Relaxed structures: Fm-3m NaF(100) on F-43m LiZnN(100)

5 cells of NaF(100) on 4 of LiZnN(100), with [031] along [01-1]; the film is strained by −4.4% and −4.4% in the plane and +1.6% along its normal. The learned potential PET-MAD placed the film on the substrate, for up to three pairs of terminations. DFT then relaxed up to 6 Å on each side of the interface, with the rest of the substrate held and the rest of the film rigid, and the same atoms of each slab alone.

The interface (40 F, 36 Li, 36 N, 40 Na and 36 Zn atoms), relaxed in r2SCAN+rVV10:
188
Lattice="0 6.8727 0 -6.8727 0 0 0 0 53.76" pbc="T T F"
Li -2.584 1.721 7.045
Li -2.584 5.157 7.045
Zn -6.837 3.434 7.322
Zn -6.837 6.87 7.322
N -1.731 0.001 7.914
N -1.731 3.438 7.914
N -5.161 0.001 8.08
N -5.161 3.437 8.08
Li -3.397 0.001 8.995
Li -3.397 3.438 8.995
Zn -5.077 1.72 9.065
Zn -5.077 5.156 9.065
Zn -1.603 1.719 9.249
Zn -1.603 5.155 9.249
Li -6.679 0.001 9.565
Li -6.679 3.437 9.565
N -3.39 1.719 10.379
N -3.39 5.155 10.379
N -6.864 1.719 10.522
N -6.864 5.156 10.522
Zn -3.425 0 11.578
Li -5.137 1.718 11.604
Zn -3.425 3.436 11.578
Li -5.137 5.154 11.604
Li -1.724 1.718 11.662
Li -1.724 5.154 11.662
Zn -0.004 0 11.775
Zn -0.004 3.436 11.775
N -5.154 0 12.878
N -1.718 0 12.878
N -5.154 3.436 12.878
N -1.718 3.436 12.878
Li -3.436 0 14.093
Li 0 0 14.093
Zn -5.154 1.718 14.093
Zn -1.718 1.718 14.093
Li -3.436 3.436 14.093
Li 0 3.436 14.093
Zn -5.154 5.154 14.093
Zn -1.718 5.154 14.093
N -3.436 1.718 15.307
N 0 1.718 15.307
N -3.436 5.154 15.307
N 0 5.154 15.307
Zn -3.436 0 16.523
Zn 0 0 16.523
Li -5.154 1.718 16.523
Li -1.718 1.718 16.523
Zn -3.436 3.436 16.523
Zn 0 3.436 16.523
Li -5.154 5.154 16.523
Li -1.718 5.154 16.523
N -5.154 0 17.737
N -1.718 0 17.737
N -5.154 3.436 17.737
N -1.718 3.436 17.737
Li -3.436 0 18.952
Li 0 0 18.952
Zn -5.154 1.718 18.952
Zn -1.718 1.718 18.952
Li -3.436 3.436 18.952
Li 0 3.436 18.952
Zn -5.154 5.154 18.952
Zn -1.718 5.154 18.952
N -3.436 1.718 20.167
N 0 1.718 20.167
N -3.436 5.154 20.167
N 0 5.154 20.167
Zn -3.436 0 21.382
Zn 0 0 21.382
Li -5.154 1.718 21.382
Li -1.718 1.718 21.382
Zn -3.436 3.436 21.382
Zn 0 3.436 21.382
Li -5.154 5.154 21.382
Li -1.718 5.154 21.382
N -5.154 0 22.597
N -1.718 0 22.597
N -5.154 3.436 22.597
N -1.718 3.436 22.597
Zn -1.659 1.702 23.71
Li -3.461 6.861 23.731
Zn -5.199 1.709 23.836
Zn -5.139 5.151 23.815
Li -6.86 6.835 23.78
Li -3.417 3.447 23.917
Li -6.87 3.469 23.87
Zn -1.708 5.175 23.878
N -3.449 5.208 24.919
N -3.378 1.609 24.961
N -0.038 1.742 24.997
N -6.825 5.183 25.086
Li -1.728 2.153 26.015
Zn -3.196 6.821 26.087
Zn -6.757 0.098 26.158
Li -4.884 4.994 26.323
Zn -4.222 2.473 26.391
Zn -6.732 3.496 26.402
Li -2.321 4.573 26.35
N -5.084 3.505 27.614
N -1.465 3.23 27.726
N -2.804 6.356 27.918
N -6.698 0.087 28.097
Zn -1.651 1.108 28.205
Zn -0.957 5.3 28.184
Li -3.311 3.863 28.445
Li -6.249 2.166 28.472
Li -4.757 6.61 28.516
Na -5.502 4.444 30.084
F -6.141 2.37 30.404
Na -1.326 3.125 30.424
F -3.401 3.831 30.356
F -4.752 6.535 30.43
Na -6.82 0.297 30.522
F -1.989 1.097 30.547
Na -4.057 1.753 30.496
F -0.672 5.142 30.521
Na -2.703 5.918 30.45
Na -3.391 3.818 32.743
F -6.808 0.369 32.805
Na -1.999 1.059 32.827
F -4.072 1.741 32.761
Na -6.138 2.442 32.755
F -1.333 3.119 32.774
F -5.442 4.485 32.759
Na -0.622 5.17 32.798
F -2.687 5.873 32.776
Na -4.755 6.535 32.773
Na -6.802 0.376 35.112
F -1.998 1.061 35.117
Na -4.062 1.751 35.099
F -6.122 2.438 35.098
Na -1.31 3.126 35.104
F -3.37 3.809 35.092
Na -5.43 4.497 35.093
F -0.62 5.186 35.111
Na -2.682 5.869 35.107
F -4.741 6.56 35.101
F -6.797 0.381 37.431
Na -1.986 1.068 37.431
F -4.048 1.755 37.431
Na -6.11 2.442 37.431
F -1.299 3.13 37.431
Na -3.361 3.817 37.431
F -5.423 4.504 37.431
Na -0.612 5.191 37.431
F -2.674 5.879 37.431
Na -4.735 6.566 37.431
Na -6.797 0.381 39.74
F -1.986 1.068 39.74
Na -4.048 1.755 39.74
F -6.11 2.442 39.74
Na -1.299 3.13 39.74
F -3.361 3.817 39.74
Na -5.423 4.504 39.74
F -0.612 5.191 39.74
Na -2.674 5.879 39.74
F -4.735 6.566 39.74
F -6.797 0.381 42.05
Na -1.986 1.068 42.05
F -4.048 1.755 42.05
Na -6.11 2.442 42.05
F -1.299 3.13 42.05
Na -3.361 3.817 42.05
F -5.423 4.504 42.05
Na -0.612 5.191 42.05
F -2.674 5.879 42.05
Na -4.735 6.566 42.05
Na -6.791 0.384 44.378
F -1.979 1.073 44.368
Na -4.042 1.759 44.378
F -6.102 2.447 44.368
Na -1.293 3.133 44.378
F -3.353 3.822 44.368
Na -5.417 4.508 44.378
F -0.604 5.196 44.368
Na -2.667 5.883 44.378
F -4.728 6.571 44.368
F -6.796 0.38 46.729
Na -1.985 1.066 46.681
F -4.046 1.755 46.729
Na -6.109 2.441 46.681
F -1.298 3.129 46.729
Na -3.36 3.816 46.681
F -5.421 4.504 46.729
Na -0.611 5.19 46.681
F -2.672 5.878 46.729
Na -4.734 6.565 46.681

The strained slab of Fm-3m NaF(100) alone (40 F and 40 Na atoms), relaxed in r2SCAN+rVV10:
80
Lattice="0 6.8727 0 -6.8727 0 0 0 0 30.24" pbc="T T F"
Na -6.655 0.476 7.002
F -1.844 1.163 6.986
Na -3.906 1.85 7.001
F -5.968 2.538 6.987
Na -1.157 3.224 7.003
F -3.219 3.912 6.986
Na -5.28 4.6 7.003
F -0.47 5.287 6.988
Na -2.531 5.973 7.006
F -4.593 6.662 6.986
F -6.657 0.477 9.324
Na -1.846 1.163 9.318
F -3.907 1.851 9.324
Na -5.969 2.538 9.318
F -1.159 3.226 9.325
Na -3.221 3.912 9.32
F -5.282 4.601 9.325
Na -0.472 5.288 9.323
F -2.534 5.974 9.324
Na -4.596 6.663 9.318
F -1.846 1.165 11.649
Na -3.908 1.853 11.649
F -5.969 2.54 11.649
Na -1.158 3.226 11.648
F -3.22 3.914 11.65
Na -5.282 4.602 11.649
F -0.471 5.289 11.649
Na -2.533 5.976 11.649
F -4.595 6.664 11.649
Na -6.657 0.478 11.65
F -6.657 0.479 13.974
Na -1.846 1.166 13.974
F -3.908 1.853 13.974
Na -5.97 2.541 13.974
F -1.159 3.228 13.974
Na -3.22 3.915 13.974
F -5.282 4.602 13.974
Na -0.471 5.29 13.974
F -2.533 5.977 13.974
Na -4.595 6.664 13.974
Na -6.657 0.479 16.284
F -1.846 1.166 16.284
Na -3.908 1.853 16.284
F -5.97 2.541 16.284
Na -1.159 3.228 16.284
F -3.22 3.915 16.284
Na -5.282 4.602 16.284
F -0.471 5.29 16.284
Na -2.533 5.977 16.284
F -4.595 6.664 16.284
F -6.657 0.479 18.593
Na -1.846 1.166 18.593
F -3.908 1.853 18.593
Na -5.97 2.541 18.593
F -1.159 3.228 18.593
Na -3.22 3.915 18.593
F -5.282 4.602 18.593
Na -0.471 5.29 18.593
F -2.533 5.977 18.593
Na -4.595 6.664 18.593
Na -6.651 0.483 20.922
F -1.838 1.171 20.912
Na -3.902 1.857 20.922
F -5.962 2.545 20.912
Na -1.152 3.232 20.922
F -3.213 3.92 20.912
Na -5.276 4.606 20.922
F -0.464 5.294 20.912
Na -2.527 5.981 20.922
F -4.587 6.669 20.912
Na -1.845 1.165 23.225
Na -5.968 2.539 23.225
Na -3.22 3.914 23.225
Na -0.47 5.288 23.225
Na -4.594 6.663 23.225
F -6.655 0.478 23.273
F -3.906 1.853 23.273
F -1.157 3.228 23.273
F -5.281 4.602 23.273
F -2.531 5.977 23.273
